Relaxed structures: I4mm Pb2ZrTiO6(110) [perovskite (100)] on P3121 Te(10-10)

3 cells of Pb2ZrTiO6(110) on 4 of Te(10-10), with [1-11] along [0001]; the film is strained by +4.8% and +1.6% in the plane and −1.9% along its normal. The learned potential PET-MAD placed the film on the substrate, for up to three pairs of terminations. DFT then relaxed up to 6 Å on each side of the interface, with the rest of the substrate held and the rest of the film rigid, and the same atoms of each slab alone.

The strained slab of I4mm Pb2ZrTiO6(110) [perovskite (100)] alone (90 O, 30 Pb, 15 Ti and 15 Zr atoms), relaxed in r2SCAN+rVV10:
150
Lattice="0 5.9503 0 -17.8663 0 0 0 0 32" pbc="T T F"
O -1.242 5.711 7.005
O -16.242 3.367 7.11
O -10.262 3.45 7.087
O -4.341 5.732 7.141
O -15.98 0.328 7.24
O -13.127 3.289 7.232
O -7.113 3.312 7.175
Zr -14.866 1.908 7.322
O -13.044 0.144 7.442
O -7.212 0.296 7.364
Zr -2.828 1.179 7.36
Zr -8.947 1.978 7.36
O -1.258 2.868 7.413
Ti -0.126 4.287 7.389
Ti -11.862 4.59 7.433
Ti -6.066 4.874 7.411
O -10.174 0.394 7.474
O -4.137 2.692 7.521
Pb -14.991 4.941 8.755
Pb -6.008 1.95 8.949
Pb -3.172 4.148 9.001
O -17.639 4.623 9.13
Pb -12.068 1.519 9.176
O -5.698 4.545 9.171
O -11.555 4.557 9.206
Pb -9.098 5.058 9.155
O -2.573 1.206 9.291
O -14.611 1.779 9.26
O -8.664 1.937 9.275
Pb -0.135 1.499 9.443
O -4.137 2.894 11
O -13.131 0.263 11.099
O -10.123 0.268 11.086
O -1.178 2.977 11.127
O -16.09 0.191 11.172
O -7.253 0.238 11.163
Ti -3.019 1.467 11.214
Ti -14.926 1.69 11.214
Ti -8.956 1.8 11.227
Zr -17.787 4.584 11.214
Zr -11.946 4.614 11.244
Zr -6.014 4.715 11.235
O -4.194 0.054 11.322
O -1.166 0.204 11.281
O -16.148 3.037 11.261
O -13.199 3.067 11.317
O -10.164 3.143 11.324
O -7.226 3.078 11.334
O -14.552 1.557 13.102
O -8.596 1.557 13.102
O -2.641 1.557 13.102
Pb -12.161 1.774 13.08
Pb -6.206 1.774 13.08
Pb -0.25 1.774 13.08
O -17.532 4.535 13.25
O -11.576 4.535 13.25
O -5.621 4.535 13.25
Pb -15.139 4.751 13.266
Pb -9.183 4.751 13.266
Pb -3.228 4.751 13.266
O -16.107 0.031 15.149
O -13.141 0.039 15.149
O -10.152 0.031 15.149
O -7.186 0.039 15.149
O -4.197 0.031 15.149
O -1.23 0.039 15.149
Zr -14.87 1.689 15.148
Zr -8.914 1.689 15.148
Zr -2.959 1.689 15.148
O -16.112 3.191 15.149
O -10.157 3.191 15.149
O -4.201 3.191 15.149
Ti -11.971 4.624 15.148
Ti -6.016 4.624 15.148
Ti -0.06 4.624 15.148
O -13.105 3.085 15.15
O -7.149 3.085 15.15
O -1.194 3.085 15.15
O -17.529 4.532 17.045
O -11.574 4.532 17.045
O -5.619 4.532 17.045
Pb -15.139 4.749 17.023
Pb -9.183 4.749 17.023
Pb -3.228 4.749 17.023
O -14.554 1.559 17.193
O -8.599 1.559 17.193
O -2.643 1.559 17.193
Pb -12.161 1.776 17.209
Pb -6.206 1.776 17.209
Pb -0.25 1.776 17.209
O -16.083 0.109 19.093
O -10.127 0.109 19.093
O -4.172 0.109 19.093
O -13.134 0.216 19.092
O -7.179 0.216 19.092
O -1.224 0.216 19.092
Ti -14.949 1.649 19.091
Ti -8.993 1.649 19.091
Ti -3.038 1.649 19.091
O -16.119 3.015 19.092
O -13.13 3.006 19.092
O -10.164 3.015 19.092
O -7.174 3.006 19.092
O -4.208 3.015 19.092
O -1.219 3.006 19.092
Zr -17.848 4.664 19.091
Zr -11.892 4.664 19.091
Zr -5.937 4.664 19.091
Pb -12.162 1.731 20.937
Pb -6.207 1.731 20.937
Pb -0.251 1.731 20.937
O -14.553 1.631 20.986
O -8.598 1.631 20.986
O -2.642 1.631 20.986
O -17.495 4.538 21.127
Pb -15.145 4.479 21.1
O -11.539 4.538 21.127
Pb -9.19 4.479 21.1
O -5.584 4.538 21.127
Pb -3.234 4.479 21.1
O -12.944 2.974 22.925
O -6.989 2.974 22.925
O -1.034 2.974 22.925
O -15.95 3.226 22.98
O -9.995 3.226 22.98
O -4.04 3.226 22.98
O -16.242 0.027 23.133
O -10.287 0.027 23.133
O -4.331 0.027 23.133
Zr -14.863 1.489 23.06
Zr -8.908 1.489 23.06
Zr -2.952 1.489 23.06
Ti -11.948 4.637 23.062
Ti -5.993 4.637 23.062
Ti -0.037 4.637 23.062
O -13.229 5.945 23.09
O -7.274 5.945 23.09
O -1.319 5.945 23.09
Pb -12.223 1.964 24.899
Pb -6.268 1.964 24.899
Pb -0.312 1.964 24.899
O -17.588 4.261 24.881
Pb -15.289 4.338 24.869
O -11.633 4.261 24.881
Pb -9.333 4.338 24.869
O -5.678 4.261 24.881
Pb -3.378 4.338 24.869
O -14.463 1.973 24.995
O -8.508 1.973 24.995
O -2.553 1.973 24.995

The interface (90 O, 30 Pb, 72 Te, 15 Ti and 15 Zr atoms), relaxed in r2SCAN+rVV10:
222
Lattice="0 5.9503 0 -17.8663 0 0 0 0 56" pbc="T T F"
Te -15.118 5.838 7.019
Te -10.651 5.838 7.019
Te -6.184 5.838 7.019
Te -1.718 5.838 7.019
Te -16.798 1.902 7.932
Te -12.331 1.902 7.932
Te -7.864 1.902 7.932
Te -3.398 1.902 7.932
Te -15.049 3.876 9.044
Te -10.583 3.876 9.044
Te -6.116 3.876 9.044
Te -1.65 3.876 9.044
Te -17.294 5.936 10.939
Te -12.827 5.936 10.939
Te -8.361 5.936 10.939
Te -3.894 5.936 10.939
Te -14.585 1.983 11.953
Te -10.118 1.983 11.953
Te -5.651 1.983 11.953
Te -1.185 1.983 11.953
Te -17.274 3.967 12.979
Te -12.807 3.967 12.979
Te -8.341 3.967 12.979
Te -3.874 3.967 12.979
Te -15.041 0 14.795
Te -10.574 0 14.795
Te -6.107 0 14.795
Te -1.641 0 14.795
Te -16.818 1.983 15.821
Te -12.351 1.983 15.821
Te -7.885 1.983 15.821
Te -3.418 1.983 15.821
Te -15.041 3.967 16.847
Te -10.574 3.967 16.847
Te -6.107 3.967 16.847
Te -1.641 3.967 16.847
Te -17.274 0 18.663
Te -12.807 0 18.663
Te -8.341 0 18.663
Te -3.874 0 18.663
Te -14.585 1.983 19.689
Te -10.118 1.983 19.689
Te -5.651 1.983 19.689
Te -1.185 1.983 19.689
Te -17.274 3.967 20.715
Te -12.807 3.967 20.715
Te -8.341 3.967 20.715
Te -3.874 3.967 20.715
Te -15.041 0 22.531
Te -10.574 0 22.531
Te -6.107 0 22.531
Te -1.641 0 22.531
Te -16.818 1.983 23.557
Te -12.351 1.983 23.557
Te -7.885 1.983 23.557
Te -3.418 1.983 23.557
Te -15.046 3.974 24.571
Te -10.579 3.976 24.58
Te -6.131 3.972 24.581
Te -1.669 3.971 24.576
Te -12.828 0.1 26.314
Te -17.275 0.02 26.424
Te -8.393 0.023 26.52
Te -3.892 5.878 26.618
Te -14.585 2.056 27.443
Te -10.224 2.006 27.498
Te -1.179 1.977 27.527
Te -5.636 1.921 27.66
Te -17.259 3.989 28.396
Te -12.937 4.135 28.363
Te -8.636 4.068 28.555
Te -3.905 3.905 28.654
O -3.443 2.623 31.15
O -15.364 2.559 31.193
O -9.334 2.583 31.178
Pb -16.164 0.232 31.29
O -12.508 0.248 31.296
Pb -10.198 0.24 31.285
Pb -4.262 0.239 31.315
O -6.554 0.274 31.309
O -0.596 0.298 31.302
Pb -13.104 2.538 31.346
Pb -7.065 2.582 31.345
Pb -1.167 2.591 31.306
O -17.109 4.546 33.047
Zr -15.769 3.06 33.123
Zr -9.784 3.055 33.114
Zr -3.829 3.079 33.126
O -14.069 4.47 33.096
O -11.138 4.542 33.054
O -8.116 4.51 33.112
O -2.166 4.523 33.097
O -5.173 4.568 33.054
Ti -12.816 5.819 33.116
Ti -6.876 5.86 33.133
Ti -0.912 5.872 33.117
O -16.89 1.346 33.201
O -10.924 1.362 33.186
O -4.976 1.389 33.199
O -13.881 1.485 33.271
O -7.918 1.52 33.281
O -1.977 1.541 33.252
O -12.416 0.003 35.05
O -6.454 0.011 35.056
O -0.514 0.025 35.052
Pb -16.025 0.09 35.077
Pb -10.072 0.07 35.071
Pb -4.112 0.089 35.079
Pb -13.054 2.802 35.229
Pb -7.098 2.82 35.242
Pb -1.139 2.816 35.238
O -15.443 2.896 35.185
O -9.483 2.915 35.184
O -3.527 2.919 35.185
O -16.999 1.535 37.084
O -14.009 1.543 37.084
O -11.043 1.535 37.084
O -8.054 1.543 37.084
O -5.088 1.535 37.084
O -2.098 1.543 37.084
Ti -15.828 2.9 37.083
Ti -9.873 2.9 37.083
Ti -3.918 2.9 37.083
O -14.014 4.333 37.084
O -8.059 4.333 37.084
O -2.103 4.333 37.084
O -16.962 4.44 37.085
O -11.007 4.44 37.085
O -5.051 4.44 37.085
Zr -12.772 5.836 37.083
Zr -6.816 5.836 37.083
Zr -0.861 5.836 37.083
Pb -13.041 2.776 38.959
Pb -7.085 2.776 38.959
Pb -1.13 2.776 38.959
O -15.431 2.992 38.98
O -9.476 2.992 38.98
O -3.521 2.992 38.98
O -12.456 0.015 39.128
O -6.501 0.015 39.128
O -0.545 0.015 39.128
Pb -16.018 5.749 39.144
Pb -10.063 5.749 39.144
Pb -4.108 5.749 39.144
O -16.992 1.358 41.027
O -11.036 1.358 41.027
O -5.081 1.358 41.027
O -13.984 1.465 41.028
O -8.029 1.465 41.028
O -2.074 1.465 41.028
Zr -15.749 2.861 41.026
Zr -9.794 2.861 41.026
Zr -3.839 2.861 41.026
O -16.987 4.518 41.027
O -14.021 4.51 41.027
O -11.031 4.518 41.027
O -8.066 4.51 41.027
O -5.076 4.518 41.027
O -2.11 4.51 41.027
Ti -12.851 5.875 41.026
Ti -6.895 5.875 41.026
Ti -0.94 5.875 41.026
O -12.454 0.017 42.924
O -6.498 0.017 42.924
O -0.543 0.017 42.924
Pb -16.018 5.751 42.902
Pb -10.063 5.751 42.902
Pb -4.108 5.751 42.902
Pb -13.041 2.774 43.087
Pb -7.085 2.774 43.087
Pb -1.13 2.774 43.087
O -15.434 2.99 43.071
O -9.478 2.99 43.071
O -3.523 2.99 43.071
O -17.027 1.534 44.939
O -11.071 1.534 44.939
O -5.116 1.534 44.939
Ti -15.863 2.915 44.942
Ti -9.907 2.915 44.942
Ti -3.952 2.915 44.942
O -16.996 4.385 44.912
O -11.041 4.385 44.912
O -5.085 4.385 44.912
Zr -12.761 5.858 44.948
Zr -6.806 5.858 44.948
Zr -0.85 5.858 44.948
O -14.004 1.528 44.953
O -8.049 1.528 44.953
O -2.093 1.528 44.953
O -13.997 4.305 45.008
O -8.041 4.305 45.008
O -2.086 4.305 45.008
Pb -13.037 2.902 46.838
Pb -7.082 2.902 46.838
Pb -1.127 2.902 46.838
O -15.494 2.914 46.905
O -9.538 2.914 46.905
O -3.583 2.914 46.905
O -12.513 5.916 47.004
O -6.558 5.916 47.004
O -0.602 5.916 47.004
Pb -15.895 5.886 47.401
Pb -9.94 5.886 47.401
Pb -3.985 5.886 47.401
Zr -15.777 2.911 48.837
Zr -9.821 2.911 48.837
Zr -3.866 2.911 48.837
Ti -12.847 5.901 48.761
Ti -6.892 5.901 48.761
Ti -0.936 5.901 48.761
O -17.048 1.372 48.931
O -14.045 1.355 48.886
O -11.092 1.372 48.931
O -8.09 1.355 48.886
O -5.137 1.372 48.931
O -2.135 1.355 48.886
O -17.047 4.456 48.914
O -14.048 4.499 48.874
O -11.091 4.456 48.914
O -8.092 4.499 48.874
O -5.136 4.456 48.914
O -2.137 4.499 48.874

The strained slab of I4mm Pb2ZrTiO6(110) [perovskite (100)] alone (90 O, 30 Pb, 15 Ti and 15 Zr atoms), relaxed in r2SCAN+rVV10:
150
Lattice="0 5.9503 0 -17.8663 0 0 0 0 32" pbc="T T F"
O -15.334 2.569 7.136
O -9.379 2.569 7.135
O -3.423 2.572 7.136
O -12.497 0.3 7.243
O -6.542 0.303 7.243
O -0.587 0.303 7.243
Pb -13.093 2.599 7.242
Pb -7.139 2.601 7.24
Pb -1.183 2.602 7.241
Pb -16.156 0.227 7.252
Pb -10.2 0.223 7.253
Pb -4.245 0.229 7.252
O -17.111 4.537 8.988
O -14.089 4.544 9.03
O -11.154 4.535 8.989
O -8.135 4.548 9.028
O -5.2 4.539 8.988
O -2.179 4.549 9.029
O -16.84 1.336 9.144
O -10.885 1.335 9.144
O -4.928 1.338 9.144
Zr -15.741 3.067 9.062
Zr -9.785 3.064 9.061
Zr -3.83 3.069 9.062
Ti -12.811 5.871 9.058
Ti -6.856 5.872 9.058
Ti -0.9 5.874 9.058
O -13.828 1.566 9.205
O -7.873 1.57 9.204
O -1.917 1.57 9.204
O -12.409 0.021 10.996
O -6.455 0.025 10.995
O -0.499 0.024 10.996
Pb -16.013 0.082 11.03
Pb -10.058 0.074 11.029
Pb -4.103 0.082 11.029
O -15.426 2.912 11.13
O -9.47 2.915 11.131
O -3.515 2.913 11.13
Pb -13.037 2.822 11.182
Pb -7.082 2.82 11.182
Pb -1.126 2.822 11.182
O -16.988 1.54 13.03
O -13.998 1.549 13.03
O -11.032 1.54 13.03
O -8.043 1.549 13.03
O -5.077 1.54 13.03
O -2.088 1.549 13.03
Ti -15.818 2.906 13.029
Ti -9.862 2.906 13.029
Ti -3.907 2.906 13.029
O -14.003 4.339 13.03
O -8.048 4.339 13.03
O -2.092 4.339 13.03
O -16.951 4.446 13.031
O -10.996 4.446 13.031
O -5.041 4.446 13.031
Zr -12.761 5.841 13.029
Zr -6.806 5.841 13.029
Zr -0.85 5.841 13.029
Pb -13.03 2.781 14.905
Pb -7.074 2.781 14.905
Pb -1.119 2.781 14.905
O -15.421 2.998 14.927
O -9.465 2.998 14.927
O -3.51 2.998 14.927
O -12.445 0.02 15.074
O -6.49 0.02 15.074
O -0.534 0.02 15.074
Pb -16.008 5.755 15.09
Pb -10.052 5.755 15.09
Pb -4.097 5.755 15.09
O -16.981 1.364 16.973
O -11.026 1.364 16.973
O -5.07 1.364 16.973
O -13.974 1.47 16.974
O -8.018 1.47 16.974
O -2.063 1.47 16.974
Zr -15.739 2.866 16.972
Zr -9.783 2.866 16.972
Zr -3.828 2.866 16.972
O -16.976 4.524 16.973
O -14.01 4.516 16.973
O -11.021 4.524 16.973
O -8.055 4.516 16.973
O -5.065 4.524 16.973
O -2.099 4.516 16.973
Ti -12.84 5.881 16.972
Ti -6.884 5.881 16.972
Ti -0.929 5.881 16.972
Pb -16.008 5.756 18.848
Pb -10.052 5.756 18.848
Pb -4.097 5.756 18.848
O -12.443 0.023 18.87
O -6.487 0.023 18.87
O -0.532 0.023 18.87
Pb -13.03 2.78 19.034
Pb -7.074 2.78 19.034
Pb -1.119 2.78 19.034
O -15.423 2.996 19.017
O -9.468 2.996 19.017
O -3.512 2.996 19.017
O -17.016 1.54 20.885
O -13.993 1.533 20.899
O -11.06 1.54 20.885
O -8.038 1.533 20.899
O -5.105 1.54 20.885
O -2.083 1.533 20.899
Ti -15.852 2.921 20.888
Ti -9.897 2.921 20.888
Ti -3.941 2.921 20.888
O -16.985 4.391 20.858
O -11.03 4.391 20.858
O -5.075 4.391 20.858
Zr -12.751 5.863 20.894
Zr -6.795 5.863 20.894
Zr -0.84 5.863 20.894
O -13.986 4.311 20.954
O -8.03 4.311 20.954
O -2.075 4.311 20.954
Pb -13.027 2.908 22.784
Pb -7.071 2.908 22.784
Pb -1.116 2.908 22.784
O -15.483 2.92 22.851
O -9.527 2.92 22.851
O -3.572 2.92 22.851
O -12.502 5.921 22.95
O -6.547 5.921 22.95
O -0.592 5.921 22.95
Pb -15.885 5.891 23.347
Pb -9.929 5.891 23.347
Pb -3.974 5.891 23.347
Ti -12.836 5.906 24.707
Ti -6.881 5.906 24.707
Ti -0.925 5.906 24.707
O -14.035 1.36 24.831
O -8.079 1.36 24.831
O -2.124 1.36 24.831
Zr -15.766 2.917 24.783
Zr -9.81 2.917 24.783
Zr -3.855 2.917 24.783
O -14.037 4.505 24.82
O -8.081 4.505 24.82
O -2.126 4.505 24.82
O -17.037 1.377 24.877
O -11.082 1.377 24.877
O -5.126 1.377 24.877
O -17.036 4.462 24.86
O -11.081 4.462 24.86
O -5.125 4.462 24.86
